Relaxed structures: Fm-3m Pt(111) on Fm-3m HfO2(110)

8 cells of Pt(111) on 3 of HfO2(110), with [1-21] along [001]; the film is strained by +4.5% and −4.0% in the plane and −0.3% along its normal. The learned potential PET-MAD placed the film on the substrate, for up to three pairs of terminations. DFT then relaxed up to 6 Å on each side of the interface, with the rest of the substrate held and the rest of the film rigid, and the same atoms of each slab alone.

The interface (Hf33O66Pt48), relaxed in r2SCAN+rVV10:
147
Lattice="0 5.0379 0 -10.6871 0 0 0 0 44.8" pbc="T T F"
O -8.905 1.212 6.609
O -5.343 1.212 6.609
O -1.781 1.212 6.609
O -8.905 3.824 6.607
O -5.343 3.824 6.607
O -1.781 3.824 6.607
Hf -7.124 5.034 6.864
Hf -3.561 5.034 6.864
Hf 0.001 5.034 6.864
Hf -8.904 2.517 8.262
Hf -5.342 2.517 8.262
Hf -1.779 2.517 8.262
O -10.686 1.262 8.434
O -7.124 1.262 8.434
O -3.561 1.262 8.434
O -10.685 3.763 8.433
O -7.123 3.763 8.433
O -3.56 3.763 8.433
O -8.905 1.262 10.214
O -5.343 1.262 10.214
O -1.78 1.262 10.214
O -8.905 3.783 10.214
O -5.343 3.783 10.214
O -1.781 3.783 10.214
Hf -7.126 0 10.286
Hf -3.563 0 10.286
Hf -0.001 0 10.286
O -7.125 1.26 11.999
O -3.562 1.26 11.999
O 0 1.26 11.999
Hf -8.906 2.519 11.999
Hf -5.343 2.519 11.999
Hf -1.781 2.519 11.999
O -7.125 3.779 11.999
O -3.562 3.779 11.999
O 0 3.779 11.999
Hf -7.125 0 13.781
Hf -3.562 0 13.781
Hf 0 0 13.781
O -8.906 1.26 13.781
O -5.343 1.26 13.781
O -1.781 1.26 13.781
O -8.906 3.779 13.781
O -5.343 3.779 13.781
O -1.781 3.779 13.781
O -7.125 1.26 15.562
O -3.562 1.26 15.562
O 0 1.26 15.562
Hf -8.906 2.519 15.562
Hf -5.343 2.519 15.562
Hf -1.781 2.519 15.562
O -7.125 3.779 15.562
O -3.562 3.779 15.562
O 0 3.779 15.562
Hf -7.125 0 17.343
Hf -3.562 0 17.343
Hf 0 0 17.343
O -8.906 1.26 17.343
O -5.343 1.26 17.343
O -1.781 1.26 17.343
O -8.906 3.779 17.343
O -5.343 3.779 17.343
O -1.781 3.779 17.343
O -7.125 1.26 19.124
O -3.562 1.26 19.124
O 0 1.26 19.124
Hf -8.906 2.519 19.124
Hf -5.343 2.519 19.124
Hf -1.781 2.519 19.124
O -7.125 3.779 19.124
O -3.562 3.779 19.124
O 0 3.779 19.124
O -1.781 1.232 20.814
Hf -10.681 0.025 20.898
Hf -3.57 0.024 20.898
O -8.859 3.848 20.852
O -5.391 3.849 20.851
Hf -7.126 5.013 20.877
O -8.983 1.333 20.969
O -5.267 1.334 20.97
O -1.782 3.762 21.015
O -7.125 1.226 22.632
O -3.39 1.256 22.738
O -0.173 1.256 22.738
Hf -1.781 2.552 22.737
O -7.125 3.731 22.74
O -10.505 3.8 22.71
O -3.746 3.801 22.709
Hf -8.896 2.482 22.785
Hf -5.353 2.482 22.785
O -1.782 3.862 24.246
O -8.936 1.155 24.314
O -5.315 1.156 24.314
Hf -7.125 0.035 24.359
Hf -3.557 5.009 24.412
Hf -0.005 5.008 24.412
O -8.846 3.75 24.692
O -5.404 3.751 24.694
O -1.78 1.233 24.779
Pt -1.78 1.32 26.848
Pt -8.474 3.576 26.771
Pt -5.774 3.576 26.772
Pt -7.124 1.113 26.93
Pt -9.799 1.159 26.936
Pt -4.45 1.158 26.935
Pt -3.109 3.759 26.963
Pt -0.453 3.76 26.963
Pt -7.126 2.962 29.061
Pt -8.459 0.374 29.216
Pt -5.792 0.375 29.216
Pt -3.121 0.397 29.187
Pt -0.443 0.397 29.187
Pt -9.79 2.907 29.208
Pt -4.461 2.908 29.208
Pt -1.782 2.873 29.227
Pt -3.128 2.035 31.448
Pt -0.437 2.035 31.448
Pt -8.446 2.067 31.414
Pt -5.806 2.067 31.413
Pt -7.126 4.564 31.441
Pt -1.783 4.566 31.414
Pt -9.798 4.568 31.45
Pt -4.454 4.569 31.45
Pt -9.798 1.19 33.664
Pt -7.126 1.19 33.664
Pt -4.454 1.19 33.664
Pt -1.782 1.19 33.664
Pt -8.462 3.709 33.664
Pt -5.79 3.709 33.664
Pt -3.118 3.709 33.664
Pt -0.446 3.709 33.664
Pt -8.461 0.333 35.9
Pt -5.789 0.333 35.9
Pt -3.117 0.333 35.9
Pt -0.445 0.333 35.9
Pt -9.796 2.852 35.9
Pt -7.125 2.852 35.9
Pt -4.453 2.852 35.9
Pt -1.781 2.852 35.9
Pt -8.459 2.007 38.176
Pt -5.787 2.007 38.176
Pt -3.116 2.007 38.176
Pt -0.444 2.007 38.176
Pt -9.795 4.526 38.176
Pt -7.123 4.526 38.176
Pt -4.452 4.526 38.176
Pt -1.78 4.526 38.176

The strained slab of Fm-3m Pt(111) alone (Pt48), relaxed in r2SCAN+rVV10:
48
Lattice="0 5.0379 0 -10.6871 0 0 0 0 25.6" pbc="T T F"
Pt -9.792 1.393 7.204
Pt -7.12 1.389 7.204
Pt -4.449 1.393 7.203
Pt -1.776 1.389 7.204
Pt -8.456 3.91 7.204
Pt -5.784 3.91 7.203
Pt -3.113 3.91 7.204
Pt -0.441 3.911 7.204
Pt -8.46 0.469 9.465
Pt -5.788 0.468 9.465
Pt -3.116 0.469 9.465
Pt -0.444 0.47 9.465
Pt -9.795 2.989 9.466
Pt -7.124 2.987 9.464
Pt -4.452 2.987 9.465
Pt -1.78 2.988 9.465
Pt -8.462 2.09 11.693
Pt -5.79 2.089 11.693
Pt -3.119 2.089 11.693
Pt -0.447 2.09 11.693
Pt -9.798 4.61 11.693
Pt -7.126 4.607 11.694
Pt -4.455 4.609 11.693
Pt -1.783 4.608 11.694
Pt -9.8 1.221 13.916
Pt -7.128 1.221 13.916
Pt -4.456 1.221 13.916
Pt -1.784 1.221 13.916
Pt -8.464 3.74 13.916
Pt -5.792 3.74 13.916
Pt -3.12 3.74 13.916
Pt -0.449 3.74 13.916
Pt -8.463 0.365 16.152
Pt -5.791 0.365 16.152
Pt -3.119 0.365 16.152
Pt -0.447 0.365 16.152
Pt -9.799 2.884 16.152
Pt -7.127 2.884 16.152
Pt -4.455 2.884 16.152
Pt -1.783 2.884 16.152
Pt -8.461 2.038 18.428
Pt -5.79 2.038 18.428
Pt -3.118 2.038 18.428
Pt -0.446 2.038 18.428
Pt -9.797 4.558 18.428
Pt -7.125 4.558 18.428
Pt -4.454 4.558 18.428
Pt -1.782 4.558 18.428
